Relaxed structures from a DFT study of an O vacancy near the interface of monoclinic ZrO2(001) on amorphous SiO2

They can include metastable forms and reference structures, such as a clean host or a free molecule. Learned potentials proposed many of the starting structures, and made any amorphous part.

A periodic cell (O355Si78Zr100, charge +1, net moment 1 μB), relaxed in HSE06:
533
Lattice="11.6852 11.6515 0 -11.4247 11.6515 0 0 0 26.6745" pbc="T T T"
O 0.547 4.12 0.093
O 2.893 8.708 0.132
O -3.54 8.885 0.116
O 8.028 8.907 0.129
O -8.056 11.425 0.102
O 3.49 11.418 0.109
O 0.677 15.768 0.097
O 3.033 20.358 0.124
O -0.938 1.839 0.15
O 1.178 6.81 0.234
O -0.818 13.489 0.153
O 1.324 18.459 0.237
O -5.182 15.84 0.356
O 6.372 15.83 0.353
O 0.596 9.387 0.531
O -8.61 13.957 0.538
O 2.937 13.951 0.532
O 0.737 21.036 0.535
O -1.822 5.354 0.556
O -3.906 11.926 0.647
O -1.681 17.005 0.567
Zr -5.789 11.484 0.67
Zr 5.766 11.495 0.689
O 7.655 11.926 0.655
O -6.087 7.085 0.818
O 5.465 7.095 0.827
Zr 3.545 6.832 1.034
Zr -1.469 9.077 1.002
Zr 3.68 18.475 1.013
Zr -1.329 20.733 1.012
Zr 0.817 2.254 1.277
Zr -3.715 4.517 1.286
Zr 0.94 13.904 1.277
Zr -3.582 16.17 1.288
Zr -2.228 12.444 1.44
Zr 9.334 12.448 1.442
Zr -6.633 14.869 1.428
Zr 4.917 14.867 1.419
Zr 0.142 5.639 1.619
Zr -9.111 10.187 1.583
Zr 2.439 10.187 1.585
Zr 0.278 17.289 1.626
Zr -4.686 8.05 1.695
Zr 6.873 8.053 1.7
O 3.685 4.928 1.81
O -10.2 11.978 1.821
O 1.351 11.978 1.821
O 3.811 16.577 1.806
O -5.635 9.816 1.909
O 5.926 9.819 1.917
O -3.032 14.36 1.856
O 8.526 14.362 1.856
O -0.817 7.419 2.049
O -0.678 19.073 2.054
O -1.354 10.789 2.433
O 10.205 10.791 2.436
O -5.915 13.126 2.393
O 5.64 13.125 2.385
O -3.755 6.22 2.494
O -3.622 17.873 2.495
O 0.919 3.822 2.584
O -8.241 8.45 2.609
O 3.315 8.454 2.614
O 1.049 15.47 2.587
O -2.856 8.733 2.745
O -0.624 1.759 2.787
O 1.749 6.327 2.83
O 8.706 8.733 2.754
O -7.653 11.051 2.821
O 3.903 11.053 2.82
O -0.497 13.411 2.789
O 1.877 17.974 2.84
O -5.053 15.695 2.875
O 6.499 15.693 2.873
O -1.138 5.169 3.263
O 1.26 9.825 3.299
O -3.227 12.217 3.317
O 8.331 12.219 3.319
O -7.864 14.525 3.264
O 3.692 14.523 3.26
O -1.003 16.821 3.268
O 1.393 21.476 3.298
O -5.619 7.651 3.527
O 5.941 7.654 3.531
Zr 2.661 4.656 3.743
Zr -11.193 11.661 3.703
Zr 0.358 11.661 3.702
Zr -4.21 13.969 3.74
Zr 7.345 13.97 3.74
Zr 2.792 16.305 3.746
Zr -1.973 7.037 3.75
Zr -6.666 9.435 3.785
Zr 4.892 9.438 3.788
Zr -1.838 18.689 3.756
Zr -2.81 10.395 4.123
Zr 8.748 10.398 4.127
Zr -7.415 12.721 4.054
Zr 4.136 12.722 4.055
Zr -0.603 3.393 4.195
Zr -5.181 5.747 4.205
Zr 1.795 8.013 4.163
Zr -0.471 15.044 4.198
Zr -5.047 17.399 4.206
Zr 1.926 19.664 4.163
O 4.375 5.427 4.524
O -4.83 10.112 4.5
O 6.728 10.112 4.505
O -9.463 12.441 4.458
O 2.091 12.441 4.458
O 4.504 17.074 4.527
O -2.615 3.061 4.556
O -0.223 7.612 4.608
O -2.483 14.712 4.556
O -0.09 19.263 4.616
O 1.31 3.676 5.145
O -0.932 10.658 5.076
O 10.625 10.659 5.081
O -5.526 12.992 5.068
O 6.027 12.993 5.065
O 1.441 15.327 5.148
O -3.28 5.99 5.153
O -7.888 8.331 5.196
O 3.668 8.331 5.197
O -3.147 17.643 5.154
O -0.293 1.482 5.388
O 2.105 6.124 5.449
O -2.503 8.45 5.413
O -7.116 10.808 5.389
O 4.44 10.809 5.39
O -0.163 13.133 5.389
O -4.745 15.459 5.437
O 6.808 15.459 5.438
O -2.369 20.103 5.423
O 2.236 17.775 5.458
O 1.377 9.062 5.948
O -7.801 13.73 5.939
O 3.752 13.733 5.939
O -0.974 4.436 5.996
O -3.203 11.413 5.956
O 8.353 11.416 5.959
O -0.842 16.087 5.999
O 1.508 20.713 5.951
O -5.549 6.66 6.089
O 6.009 6.662 6.091
Zr 1.615 1.751 6.336
Zr -5.209 11.052 6.338
Zr 6.347 11.055 6.34
Zr 1.743 13.404 6.338
Zr -3.001 4.092 6.397
Zr 3.969 6.41 6.422
Zr -0.604 8.687 6.389
Zr -2.869 15.743 6.396
Zr 4.098 18.061 6.428
Zr -0.47 20.337 6.398
Zr -1.444 12.078 6.742
Zr 10.114 12.078 6.744
Zr -6.067 14.428 6.749
Zr 0.782 5.108 6.822
Zr -3.791 7.411 6.823
Zr -8.417 9.74 6.781
Zr 3.137 9.74 6.78
Zr 5.484 14.432 6.751
Zr 0.912 16.761 6.828
Zr -3.659 19.064 6.827
O -4.764 9.203 7.148
O -9.383 11.544 7.091
O 2.175 11.546 7.09
O 4.419 4.58 7.193
O 6.794 9.207 7.153
O -2.361 13.918 7.19
O 9.191 13.918 7.189
O 4.544 16.232 7.199
O -0.133 6.915 7.282
O -0.001 18.568 7.293
O -0.598 10.376 7.675
O -5.179 12.725 7.694
O 6.373 12.728 7.694
O -0.467 22.029 7.684
O 1.656 3.397 7.758
O -2.925 5.718 7.812
O -7.53 8.038 7.806
O 4.029 8.038 7.806
O 1.784 15.05 7.764
O -2.794 17.37 7.809
O 0.12 1.295 8.004
O -6.711 10.604 7.975
O 4.843 10.606 7.976
O 0.25 12.949 8.005
O -4.327 15.306 8.042
O 7.224 15.307 8.044
O 2.484 5.963 8.08
O -2.107 8.256 8.082
O 2.612 17.615 8.093
O -1.975 19.908 8.098
O 2.017 9.382 8.539
O 2.147 21.033 8.546
O -2.541 11.742 8.554
O 9.01 11.741 8.557
O -7.119 14.11 8.579
O 4.429 14.11 8.583
O -0.322 4.748 8.664
O -4.846 7.095 8.727
O 6.713 7.098 8.729
O -0.192 16.402 8.671
Zr -10.448 11.21 8.932
Zr 1.105 11.212 8.927
Zr 8.112 13.551 8.95
Zr 3.353 4.249 9.02
Zr -5.835 8.886 8.986
Zr 5.722 8.887 8.987
Zr -3.438 13.55 8.953
Zr 3.475 15.901 9.032
Zr -1.236 6.573 9.121
Zr -1.106 18.224 9.134
Zr -6.684 12.265 9.319
Zr 4.864 12.266 9.319
Zr 0.158 2.928 9.417
Zr -2.103 9.929 9.382
Zr 9.453 9.935 9.391
Zr 0.285 14.582 9.425
Zr -4.402 5.262 9.473
Zr 2.509 7.627 9.482
Zr -4.262 16.909 9.466
Zr 2.635 19.281 9.493
O -8.69 11.907 9.712
O 2.861 11.903 9.719
O -4.092 9.604 9.777
O 7.463 9.607 9.786
O -1.838 2.448 9.939
O -1.708 14.104 9.947
O -6.274 16.591 9.918
O 5.269 16.589 9.923
O 0.537 7.17 9.962
O 0.66 18.825 9.981
O -0.227 10.23 10.233
O -0.095 21.871 10.249
O -4.792 12.514 10.293
O 6.757 12.515 10.295
O 2.023 3.211 10.354
O -2.544 5.425 10.447
O -7.119 7.811 10.43
O 4.437 7.815 10.431
O 2.146 14.867 10.367
O -2.411 17.069 10.437
O 0.479 0.991 10.608
O -6.357 10.307 10.557
O 5.196 10.312 10.559
O 0.609 12.649 10.609
O -4.02 14.977 10.581
O 7.532 14.973 10.58
O 2.866 5.638 10.675
O 2.983 17.292 10.697
O -1.773 7.964 10.792
O -1.653 19.609 10.826
O 2.116 8.93 11.139
O -7.068 13.295 11.109
O 4.479 13.294 11.115
O -2.518 11.051 11.177
O 9.041 11.055 11.188
O 2.248 20.574 11.154
O -0.221 3.915 11.299
O -0.098 15.578 11.313
Zr -2.267 3.672 11.635
O -4.809 6.194 11.59
Zr 7.12 10.558 11.648
Zr -9.081 12.874 11.579
Zr 2.466 12.869 11.584
Zr -2.145 15.331 11.647
O -4.671 17.864 11.6
Zr 4.752 5.978 11.671
Zr -4.428 10.544 11.651
Zr 4.873 17.632 11.68
Zr 0.108 8.326 11.755
Zr -5.246 13.88 11.827
Zr 6.302 13.886 11.824
Zr 0.232 19.984 11.773
Zr 3.863 9.548 11.922
Zr -7.684 9.551 11.928
Zr -0.727 11.638 11.878
Zr 10.839 11.635 11.893
Zr 1.571 4.632 12.069
Zr 1.684 16.289 12.095
O -3.95 8.842 12.434
O -8.495 11.242 12.377
O 3.052 11.241 12.39
Zr -3.082 7.106 12.461
O 7.6 8.867 12.453
O -6.377 15.539 12.543
Zr -2.973 18.782 12.488
O 1.471 6.941 12.598
O 5.161 15.53 12.551
O 1.581 18.602 12.638
O -0.47 9.926 12.735
O -0.324 21.586 12.765
O 2.581 2.924 12.908
O -4.174 12.35 12.931
O 7.364 12.346 12.931
O -1.727 13.308 12.883
O 9.826 13.288 12.9
O 2.69 14.571 12.921
O -7.546 7.791 13.041
O -2.121 4.979 13.149
O 4.005 7.803 13.052
O -6.044 10.619 13.118
O 5.491 10.604 13.126
O 7.805 14.745 13.092
O -3.744 14.752 13.09
O -0.987 7.122 13.247
O -10.71 12.306 13.213
O 0.809 12.275 13.222
O -2.031 16.679 13.158
O 3.311 5.464 13.309
O 3.423 17.115 13.33
O -0.895 18.811 13.302
Si 2.723 6.95 13.614
Si -7.382 14.78 13.589
Si 4.157 14.767 13.592
Si 2.856 18.61 13.63
O 0.481 4.837 13.679
O -6.611 13.273 13.654
O 4.919 13.254 13.663
Si -3.128 13.378 13.699
Si 8.416 13.368 13.69
O 0.569 16.501 13.702
Si -0.877 5.628 13.98
Si -0.78 17.305 14.002
O 1.576 9.874 14.313
Si -6.338 11.722 14.261
Si 5.154 11.699 14.257
O 1.759 21.571 14.324
O -3.393 7.01 14.452
Si 0.797 11.333 14.52
Si -10.671 11.394 14.531
O -3.395 18.736 14.511
O 2.288 7.452 15.098
O -0.702 11.065 15.119
O 3.912 11.145 15.088
O -7.581 11.168 15.089
O -7.451 15.239 15.096
O 4.106 15.218 15.098
O 2.456 19.144 15.112
O 10.944 11.143 15.155
O 8.307 13.325 15.323
O -3.206 13.359 15.327
O -5.251 11.903 15.428
O 6.242 11.859 15.444
O -1.039 5.404 15.581
Si 1.613 8.846 15.578
O 9.195 9.191 15.568
O -0.971 17.118 15.606
Si 1.824 20.554 15.598
O -2.497 9.16 15.692
O 1.608 11.992 15.786
O -9.85 12.056 15.782
Si -3.223 7.707 15.881
Si -3.067 19.489 15.87
O 0.084 8.723 16.064
Si -1.107 9.841 16.111
O 0.303 20.445 16.12
Si -0.891 21.544 16.095
Si -8.569 11.223 16.339
Si 2.896 11.17 16.322
Si -4.506 13.033 16.288
Si 7.001 13.006 16.256
O -5.412 14.377 16.528
O -4.671 7.889 16.553
O 7.006 8.396 16.643
O 6.11 14.329 16.572
Si -6.796 15.233 16.553
Si 4.729 15.218 16.568
O 2.509 9.628 16.696
O -8.975 9.688 16.712
O 4.802 5.15 16.923
O 4.904 16.774 16.932
Si -1.17 5.863 17.119
O -2.393 6.911 17.054
Si -1.115 17.569 17.145
O -2.356 18.624 17.07
O -7.912 14.619 17.536
O 3.6 14.564 17.51
O 0.213 6.559 17.599
O -1.204 10.426 17.597
O 10.275 10.43 17.588
O 3.54 11.908 17.597
O -7.943 11.976 17.608
O 0.25 18.283 17.64
O -6.916 7.717 17.708
O 4.705 7.723 17.651
O 7.353 12.294 17.702
O -4.19 12.39 17.736
Si -5.416 8.345 17.89
Si 6.134 8.395 17.95
Si 4.246 6.181 18.032
O -5.202 9.938 17.998
Si 4.337 17.833 18.027
O 2.744 17.729 18.194
O -1.406 4.694 18.261
O 2.675 6.108 18.28
O -1.348 16.396 18.28
Si -8.321 13.334 18.408
Si 3.186 13.285 18.382
O 1.529 1.662 18.742
Si -4.478 11.159 18.779
O 1.626 13.29 18.75
Si 1.314 18.091 18.836
Si 1.202 6.438 18.859
Si 7.171 11.221 18.872
Si -1.427 10.701 19.157
Si 10.205 10.699 19.156
O -4.883 7.719 19.3
O 5.051 5.806 19.372
O 6.656 7.898 19.386
O -3.03 10.785 19.424
O 5.077 17.373 19.384
O 8.576 10.793 19.498
O -0.65 12.061 19.544
O 10.95 12.07 19.514
Si -0.744 4.409 19.743
O 1.269 7.812 19.683
O 4.146 13.334 19.669
O -7.42 13.401 19.726
Si -0.636 16.073 19.738
O 1.442 19.443 19.696
O 0.635 5.265 19.817
O 0.753 16.908 19.784
Si 0.421 1.483 19.909
O 5.948 11.386 19.878
O -5.542 11.525 19.938
Si 0.499 13.126 19.909
O -0.368 2.872 20.04
O -0.743 9.512 20.028
O -0.274 14.531 20.013
O -0.552 21.156 20.004
Si -5.399 6.453 20.158
Si 6.181 6.557 20.226
O -4.167 5.446 20.375
O -3.97 17.267 20.41
O -9.696 10.204 20.519
O 1.81 10.211 20.509
Si 0.701 9.015 20.574
Si 0.893 20.655 20.579
Si 4.943 12.42 20.71
Si -6.574 12.472 20.732
O -1.738 4.827 20.951
O -1.587 16.514 20.975
O -10.221 12.637 21.255
O 1.31 12.652 21.257
O 5.996 13.355 21.483
Si -3.201 4.993 21.589
O -6.035 6.831 21.605
O 5.498 6.922 21.641
Si -9.314 11.326 21.643
Si 2.192 11.325 21.636
O 3.809 11.631 21.57
O -7.716 11.661 21.59
O -5.598 13.446 21.559
Si -3.039 16.716 21.622
O 0.561 8.574 22.128
O -6.158 15.946 22.077
O 5.383 15.851 22.073
O 0.708 20.228 22.13
O 7.896 15.215 22.168
O -3.662 15.301 22.17
Si 6.393 14.631 22.403
Si -5.163 14.714 22.432
Si 5.085 5.773 22.719
O -3.213 6.165 22.73
Si 5.219 17.354 22.683
O -3.048 17.872 22.777
O -9.787 10.693 23.08
O 1.746 10.693 23.076
O 3.73 17.489 23.228
O 3.596 5.893 23.258
Si 0.774 9.422 23.491
Si 0.921 21.08 23.493
O 6.175 14.064 23.909
O -5.473 5.844 23.95
Si -4.076 6.622 24.047
O -0.65 9.922 24.038
O -5.347 14.175 23.954
O -5.335 17.552 23.973
O -0.509 21.577 24.032
Si -3.929 18.311 24.085
O -4.339 8.194 24.308
O 7.233 8.23 24.327
O -1.207 12.352 24.442
O 10.369 12.356 24.439
O -0.209 2.999 24.52
O 1.736 4.692 24.458
O -0.088 14.645 24.526
O 1.869 16.324 24.463
O -3.159 10.447 24.555
O 8.408 10.474 24.564
Si 3.239 5.198 24.688
O 1.364 8.497 24.676
O -7.859 13.113 24.674
O 3.672 13.084 24.671
Si 3.38 16.821 24.67
O 1.498 20.148 24.677
O -0.728 5.53 24.849
Si -1.646 10.849 24.887
Si 9.928 10.856 24.89
O -0.597 17.177 24.856
Si -6.582 14.109 24.981
Si 4.96 14.068 24.963
O 4.327 15.542 25.008
O -7.239 15.575 25.032
Si 0.351 4.379 25.16
Si 0.481 16.023 25.164
Si -0.344 1.62 25.306
Si -4.175 9.45 25.346
Si -0.229 13.264 25.308
O -3.295 6.058 25.351
Si 7.393 9.483 25.366
O -3.166 17.729 25.388
O -10.265 12.729 25.746
O 1.274 12.716 25.75
O -5.497 10.261 25.77
O 6.063 10.282 25.779
O 3.602 17.851 25.838
O 3.457 6.226 25.856
Si -1.766 6.251 25.853
Si -1.624 17.905 25.869
O -1.326 7.764 26.092
Si 2.907 12.743 26.065
Si -8.631 12.757 26.062
O -1.183 19.418 26.1
Si 1.395 8.293 26.279
Si 1.533 19.943 26.28
O -6.147 13.508 26.436
O 5.403 13.494 26.426
O -1.507 10.835 26.504
O 10.067 10.838 26.507
